Relaxed structures from a DFT study of the aqueous oxidation of the Si-Si bond of SiH-Si across the dimer of a nine-atom cage cut from Si(100) and capped with H (a cluster model of silicon) by HO2⁻; 3 further explicit waters, multistep oxidation

They can include metastable forms and fragments. Learned potentials proposed many of the starting structures.

The reactants' complex (21 H, 5 O and 9 Si atoms, charge -1, singlet), relaxed in B3LYP-D4 in a continuum of water:
35
pbc="F F F"
Si -0.256 -3.188 -1.479
Si -1.2 -1.302 -2.522
Si -3.397 -1.01 -1.747
Si -3.008 -0.559 0.529
Si -2.633 -2.673 1.49
Si -0.402 -3.053 0.866
Si 0.553 -1.031 1.585
Si -0.896 0.531 0.591
Si -0.228 0.656 -1.661
O 3.553 3.839 0.391
O 2.521 2.812 0.231
O 3.988 0.725 -0.439
O 0.382 4.257 -0.288
O 2.092 2.138 2.742
H 1.175 -3.309 -1.876
H -0.957 -4.415 -1.95
H -1.098 -1.425 -4.003
H -4.032 0.144 -2.442
H -4.265 -2.204 -1.936
H -4.099 0.214 1.183
H -3.584 -3.695 0.975
H -2.744 -2.637 2.975
H 0.2 -4.262 1.494
H 0.516 -0.957 3.071
H 1.961 -0.86 1.14
H -0.937 1.847 1.283
H 1.248 0.706 -1.816
H -0.818 1.839 -2.345
H 3.738 4.103 -0.526
H 3.471 -0.058 -0.199
H 3.399 1.502 -0.185
H -0.326 3.904 0.27
H 1.182 3.679 -0.081
H 2.644 1.359 2.9
H 2.26 2.381 1.779

The products' complex (21 H, 5 O and 9 Si atoms, charge -1, singlet), relaxed in B3LYP-D4 in a continuum of water:
35
pbc="F F F"
Si 1.503 -0.733 -3.142
Si 2.62 -0.503 -1.09
Si 2.114 1.577 -0.116
Si -0.185 2.124 0.012
Si -1.127 1.766 -2.12
Si -0.804 -0.451 -2.817
Si -1.597 -2.037 -1.276
Si -0.333 -2.278 0.704
Si 1.971 -2.337 0.22
O -0.978 1.311 1.168
O -0.657 -1.106 1.823
O -0.406 2.163 3.625
O -3.603 0.882 0.882
O 1.011 -0.257 3.91
H 1.794 -2.077 -3.718
H 1.986 0.286 -4.118
H 4.093 -0.581 -1.326
H 2.791 2.61 -0.957
H 2.749 1.638 1.234
H -0.213 3.604 0.262
H -2.582 2.093 -2.139
H -0.465 2.647 -3.127
H -1.512 -0.683 -4.112
H -3.017 -1.733 -0.927
H -1.587 -3.366 -1.956
H -0.723 -3.579 1.321
H 2.283 -3.583 -0.54
H 2.753 -2.378 1.49
H -0.77 -0.125 1.519
H -0.679 1.869 2.707
H -1.227 2.186 4.139
H -3.664 0.083 0.339
H -2.623 1.047 0.979
H 0.582 0.626 3.945
H 0.503 -0.704 3.2

An intermediate (21 H, 5 O and 9 Si atoms, charge -1, singlet), relaxed in B3LYP-D4 in a continuum of water:
35
pbc="F F F"
Si -3.099 1.352 -1.895
Si -1.807 1.627 0.049
Si -1.829 -0.389 1.267
Si -0.28 -1.706 0.077
Si -2.061 -2.335 -1.581
Si -2.38 -0.547 -3.07
Si -0.119 -0.25 -3.608
Si 0.887 -0.299 -1.485
Si 0.439 1.833 -0.599
O 1.178 -1.246 1.167
O 1.109 -1.82 2.512
O 1.107 0.495 3.946
O 3.367 1.611 2.889
O 3.735 -0.452 1.157
H -3.018 2.576 -2.745
H -4.534 1.197 -1.51
H -2.304 2.801 0.826
H -3.213 -0.948 1.286
H -1.488 -0.076 2.687
H -0.074 -3.155 0.394
H -1.641 -3.472 -2.476
H -3.391 -2.786 -1.045
H -3.235 -0.747 -4.281
H 0.208 1.014 -4.329
H 0.349 -1.376 -4.47
H 2.361 -0.521 -1.585
H 0.642 2.943 -1.576
H 1.295 2.128 0.584
H 1.063 -0.999 3.069
H 0.353 1.032 3.657
H 1.908 0.963 3.596
H 3.586 0.892 2.24
H 4.104 1.618 3.519
H 3.992 -0.191 0.26
H 2.792 -0.766 1.074
